Relaxed surfaces of SnMoF2O4 (P-1)

Miller indices refer to the conventional cell with roughly a = 10.7 Å, b = 5.5 Å, c = 5.4 Å, alpha = 55.6°, beta = 58.3°, gamma = 55.7°. A slab's termination, or an adsorbate's site, needn't be the most stable one. Unless it was free, the lattice is the bulk crystal's, which may come from another functional.

A (010) slab (12 F, 6 Mo, 24 O and 6 Sn atoms), relaxed in r2SCAN+rVV10:
48
Lattice="5.4375 0 0 0.2212 9.1081 0 0 0 29.2901" pbc="T T F"
O 4.457 4.236 7.142
F 4.939 7.795 8.638
Mo 4.816 3.828 8.726
O 0.983 3.024 8.784
O 3.623 2.662 9.362
O 4.867 5.282 9.785
F 1.914 0.485 10.076
Sn 1.954 2.38 10.439
Sn 4.686 7.17 10.402
F 2.126 4.377 11.002
O 4.855 9.074 11.047
O 2.966 6.804 11.281
O 0.347 2.342 11.624
F 0.494 6.675 11.873
O 3.149 2.05 12.09
Mo 4.621 1.138 12.364
Mo 2.393 5.72 12.671
F 1.113 0.32 13.077
O 3.87 4.853 13.079
O 1.172 4.602 13.419
O 3.954 0.026 13.666
O 2.38 6.937 13.942
F 5.001 2.376 14.132
Sn 5.076 4.316 14.645
Sn 2.468 8.87 14.645
F 5.151 6.256 15.158
O 2.334 1.694 15.348
O 0.76 8.605 15.624
O 3.542 4.029 15.871
O 0.845 3.778 16.211
F 3.602 8.312 16.213
Mo 2.322 2.911 16.619
Mo 5.531 7.493 16.926
O 1.566 6.582 17.2
F 4.22 1.957 17.417
O 4.368 6.289 17.667
O 1.748 1.827 18.009
O 5.518 8.666 18.243
F 2.589 4.255 18.288
Sn 5.466 1.462 18.888
Sn 2.76 6.252 18.851
F 2.801 8.147 19.214
O 5.285 3.349 19.505
O 1.091 5.97 19.928
O 3.731 5.608 20.506
Mo 5.336 4.804 20.564
F 5.213 0.837 20.652
O 0.258 4.395 22.148

A (211) slab (12 F, 6 Mo, 24 O and 6 Sn atoms), relaxed in r2SCAN+rVV10:
48
Lattice="5.1006 0 0 -0.3543 8.9672 0 0 0 30.547" pbc="T T F"
O 3.007 0.148 7.215
Mo 3.036 0.371 8.873
O 2.536 2.087 9.233
O 4.709 0.19 9.491
F 1.94 4.769 9.555
F 4.449 6.314 9.667
O 1.707 8.09 9.687
Sn 2.545 3.394 10.713
Sn 0.009 7.75 10.744
O 0.923 2.933 11.707
F 3.658 2.102 11.792
F 0.943 0.342 11.934
O 3.314 4.831 11.918
O 1.085 6.467 11.929
O 3.555 7.57 12.049
Mo 2.597 6.218 12.779
Mo 0.357 2.028 13.209
O 4.439 0.724 13.957
O 1.856 1.785 14.095
O 4.79 3.414 14.062
F 4.289 6.273 14.139
O 1.857 5.294 14.192
F 1.977 7.908 14.177
Sn 2.96 0.493 15.273
Sn 0.232 4.976 15.273
F 3.588 2.045 16.37
F 1.276 3.679 16.408
O 3.708 4.658 16.355
O 0.776 6.539 16.485
O 3.709 8.167 16.452
O 1.48 0.262 16.59
Mo 0.108 7.925 17.338
Mo 2.969 3.735 17.768
O 2.011 2.383 18.498
F 4.976 0.644 18.613
O 4.48 3.486 18.618
O 2.252 5.122 18.629
O 4.642 7.02 18.84
F 1.907 7.851 18.755
Sn 0.455 2.203 19.803
Sn 3.02 6.559 19.834
O 3.859 1.863 20.86
F 1.116 3.639 20.88
F 3.625 5.184 20.992
O 1.211 0.796 21.056
O 3.029 7.866 21.314
Mo 2.883 0.614 21.674
O 2.913 0.837 23.332

A (210) slab (12 F, 6 Mo, 24 O and 6 Sn atoms), relaxed in r2SCAN+rVV10:
48
Lattice="5.4375 0 0 -0.5771 10.1294 0 0 0 25.9862" pbc="T T F"
F 4.991 3.26 7.171
O 2.264 2.058 7.275
F 3.001 10.015 8.407
O 0.611 5.448 8.568
O 0.935 0.11 8.673
Mo 2.179 1.532 8.847
O 3.24 4.867 8.775
Sn 4.9 3.697 9.023
O 3.07 7.564 9.012
Mo 2.093 6.06 9.331
Sn 4.448 9.022 9.333
O 3.757 2.136 9.574
O 1.117 2.777 9.621
F 0.413 7.681 9.729
F 4.733 4.382 10.982
F 2.111 0.605 11.129
O 1.972 5.767 11.05
O 4.189 9.502 11.23
O 3.74 2.45 12.517
O 0.985 2.872 12.473
F 0.744 7.962 12.556
O 3.594 7.363 12.748
Sn 2.179 1.302 12.993
Mo 4.973 3.673 13.017
Sn 1.891 6.367 12.993
Mo 4.246 9.06 12.969
O 0.187 5.371 13.238
F 3.038 4.772 13.43
O 0.618 0.155 13.47
O 2.796 9.861 13.513
O 5.03 3.231 14.756
F 2.248 1.999 14.857
O 1.809 6.966 14.936
F 4.486 8.351 15.004
F 3.368 5.053 16.257
O 0.601 0.468 16.412
O 2.664 9.956 16.365
Sn 4.771 3.711 16.653
Mo 1.688 6.674 16.655
O 0.711 5.169 16.974
Sn 4.319 9.036 16.963
Mo 2.18 1.072 17.139
O 0.542 7.867 17.211
O 3.424 2.494 17.313
O 3.17 7.286 17.418
F 0.78 2.719 17.579
O 2.095 0.546 18.711
F 4.228 9.473 18.815

A (011) slab (12 F, 6 Mo, 24 O and 6 Sn atoms), relaxed in r2SCAN+rVV10 with the first 20 atoms held:
48
Lattice="5.1006 0 0 -0.5092 10.7107 0 0 0 26.0338" pbc="T T F"
F 0.442 2.195 11.125
O 1.637 4.905 11.064
F 1.323 10.255 11.099
O 0.127 7.545 11.16
O 3.994 0.558 12.541
F 3.265 3.072 12.538
O 3.011 8.423 12.517
O 3.795 5.853 12.71
Mo 4.516 7.536 12.775
Sn 2.196 4.73 13.017
Sn 1.941 10.085 13.017
Mo 4.976 1.924 13.259
O 0.597 3.607 13.324
O 1.381 1.037 13.517
F 1.127 6.388 13.495
O 0.398 8.902 13.493
O 4.265 1.915 14.873
F 3.95 7.265 14.908
F 2.56 9.915 14.935
O 2.755 4.555 14.97
O 2.689 10.449 7.296
F 4.165 2.829 7.506
O 0.998 0.803 8.522
O 0.969 8.826 8.614
O 1.5 3.557 8.673
F 0.697 5.991 8.752
Mo 1.935 10.484 8.781
O 3.182 6.403 8.914
Sn 4.944 2.279 9.17
Sn 4.73 7.609 9.225
Mo 2.439 4.796 9.499
F 3.416 9.075 9.607
O 3.465 1.016 9.663
O 3.93 3.974 9.903
O 0.462 5.486 16.131
F 0.976 0.385 16.427
O 0.927 8.444 16.371
Mo 1.953 4.664 16.535
Sn 4.762 1.851 16.809
Sn 4.549 7.181 16.864
O 1.21 3.057 17.119
F 3.695 3.469 17.282
Mo 1.948 9.687 17.253
O 3.423 0.634 17.42
O 2.892 5.903 17.361
O 3.394 8.657 17.512
F 0.227 6.631 18.528
O 1.194 9.722 18.738

A (210) slab (12 F, 6 Mo, 24 O and 6 Sn atoms), relaxed in r2SCAN+rVV10 with the first 20 atoms held:
48
Lattice="5.4375 0 0 -0.5771 10.1294 0 0 0 25.995" pbc="T T F"
O 1.747 1.937 11.149
F 4.409 3.186 11.073
F 1.471 6.984 11.144
O 4.133 8.234 11.068
F 3.632 0.346 12.512
O 0.621 4.956 12.552
O 3.289 5.404 12.554
O 0.459 9.903 12.626
Mo 1.731 1.451 12.846
Sn 4.499 3.824 12.998
Sn 4.21 8.889 12.998
Mo 1.829 6.198 13.149
O 0.271 2.244 13.441
O 2.939 2.693 13.443
O 2.524 7.875 13.369
F -0.072 7.302 13.483
O 1.813 5.711 14.846
F 2.089 0.664 14.851
F 4.589 4.462 14.922
O 4.288 9.544 14.927
F 1.803 5.815 7.305
O 4.525 4.731 7.356
F 0.399 2.479 8.37
O 3.201 2.704 8.615
O 2.867 7.993 8.595
O 0.064 7.454 8.837
Mo 4.425 4.133 8.901
O 0.47 0.005 9.078
Sn 1.859 1.463 9.235
Sn 1.702 6.276 9.155
Mo 4.326 8.628 9.372
F 3.279 0.127 9.646
O 0.569 4.7 9.648
O 3.359 5.345 9.724
O 0.201 2.303 16.271
O 2.991 2.949 16.347
F 0.281 7.521 16.349
Mo 4.094 9.15 16.623
Sn 1.858 1.373 16.84
Sn 1.701 6.185 16.76
O 3.091 7.644 16.917
Mo 4.573 3.516 17.094
O 3.497 0.195 17.158
O 0.36 4.945 17.38
O 0.117 9.785 17.4
F 3.161 5.17 17.625
O 4.472 2.918 18.639
F 1.758 1.833 18.69

A (100) slab (16 F, 8 Mo, 32 O and 8 Sn atoms), relaxed in r2SCAN+rVV10 with the first 30 atoms held:
64
Lattice="5.4375 0 0 -0.7983 9.0852 0 0 0 31.4295" pbc="T T F"
O 0.238 1.413 12.139
O 2.557 5.955 12.139
F 2.834 1.825 12.553
F -0.284 6.368 12.553
O 0.949 3.842 13.119
O 3.268 8.385 13.119
Mo 0.933 2.161 13.657
Mo 3.252 6.703 13.657
F 1.291 0.057 14.115
F 3.611 4.599 14.115
O 4.911 2.107 14.647
O 1.793 6.65 14.647
O 2.141 2.354 15.021
O 4.461 6.897 15.021
Sn 3.701 3.353 15.715
Sn 0.583 7.895 15.715
O -0.177 4.351 16.409
O 2.142 8.894 16.409
O 0.171 0.056 16.783
O 2.491 4.598 16.783
F 3.791 2.106 17.314
F 0.673 6.648 17.314
Mo 4.149 0.002 17.773
Mo 1.031 4.545 17.773
O 1.015 2.863 18.311
O 3.335 7.405 18.311
F 2.248 0.337 18.877
F 4.568 4.88 18.877
O 4.844 0.75 19.291
O 1.726 5.293 19.291
O 0.006 7.471 7.717
O 2.655 7.902 8.028
O 3.589 4.638 8.207
F 1.514 0.611 8.574
O 0.248 2.993 8.637
Sn 4.062 6.502 8.676
Mo 1.224 8.01 9.064
Mo 4.233 3.325 9.392
O 3.608 1.696 9.841
O 0.249 6.366 9.886
F 2.538 6.406 9.875
F 4.264 8.44 10.24
F 2.013 3.867 10.435
O 1.561 8.579 10.739
O 4.681 4.117 10.92
Sn 3.982 0.543 11.476
Sn 0.901 5.139 11.457
Sn 1.099 1.62 19.954
Sn 3.382 6.109 19.973
O -0.398 7.13 20.51
O 2.723 2.669 20.69
F 2.27 7.381 20.995
F 0.02 2.808 21.189
O 4.034 4.882 21.543
O 1.473 0.467 21.589
F 1.745 4.842 21.555
Mo 0.05 7.923 22.037
Mo 3.059 3.238 22.366
Sn 0.221 4.746 22.754
O 4.035 8.255 22.792
F 3.567 1.551 22.855
O 0.694 6.61 23.223
O 1.628 3.346 23.401
O 4.277 3.777 23.713

A (010) slab (20 F, 10 Mo, 40 O and 10 Sn atoms), relaxed in r2SCAN+rVV10 with the first 30 atoms held:
80
Lattice="5.4375 0 0 0.2212 9.1081 0 0 0 37.6937" pbc="T T F"
O 2.324 1.728 15.179
F 5.166 6.269 15.19
O 0.782 8.612 15.694
O 3.516 4.053 15.832
O 0.848 3.801 16.203
F 3.623 8.386 16.233
Mo 2.308 2.865 16.53
Mo 5.524 7.493 16.962
F 4.209 1.972 17.259
O 1.546 6.557 17.289
O 4.316 6.304 17.659
O 1.613 1.745 17.798
F 2.666 4.089 18.301
O 5.508 8.63 18.313
Sn 5.365 1.488 18.847
Sn 2.756 6.042 18.847
O 5.442 3.455 19.38
F 2.846 7.995 19.392
O 3.679 1.231 19.895
O 1.197 5.78 20.034
F 1.083 1.005 20.434
O 3.966 5.528 20.405
Mo 5.426 4.592 20.731
Mo 2.984 0.111 21.164
F 1.889 3.698 21.461
O 4.664 8.283 21.491
O 1.996 8.031 21.861
O 4.731 3.472 22
O 2.968 1.248 22.515
F 0.347 5.815 22.503
O 4.456 4.251 7.162
F 4.92 7.782 8.641
Mo 4.816 3.835 8.743
O 0.986 3.035 8.798
O 3.627 2.663 9.375
O 4.86 5.282 9.812
F 1.913 0.488 10.076
Sn 1.957 2.381 10.45
Sn 4.677 7.175 10.413
F 2.127 4.381 11.013
O 4.85 9.081 11.041
O 2.954 6.82 11.296
O 0.354 2.333 11.638
F 0.486 6.686 11.885
O 3.147 2.044 12.102
Mo 4.62 1.133 12.371
Mo 2.387 5.728 12.681
F 1.099 0.273 13.076
O 3.87 4.87 13.075
O 1.163 4.61 13.418
O 3.967 -0.001 13.665
O 2.374 6.931 13.972
F 5.002 2.377 14.13
Sn 5.069 4.323 14.649
Sn 2.471 8.865 14.641
Sn 0.443 7.761 23.045
Sn 3.042 3.219 23.053
F 0.289 0.599 23.564
O 3.139 5.153 23.721
O 1.324 2.977 24.029
O 4.35 7.474 24.276
F 4.192 2.703 24.618
O 1.643 7.215 24.618
Mo 3.126 6.356 25.013
Mo 0.672 1.843 25.322
O 2.144 0.932 25.592
F 5.027 5.398 25.808
O 4.938 0.643 26.055
O 2.559 5.264 26.397
O 0.662 3.003 26.652
F 3.386 7.703 26.681
Sn 3.335 0.595 27.244
Sn 0.836 4.909 27.281
F 3.379 2.488 27.617
O 0.653 6.802 27.882
O 1.664 0.314 28.319
O 4.527 9.049 28.895
Mo 0.697 8.25 28.95
F 0.593 4.302 29.053
O 1.057 7.833 30.532
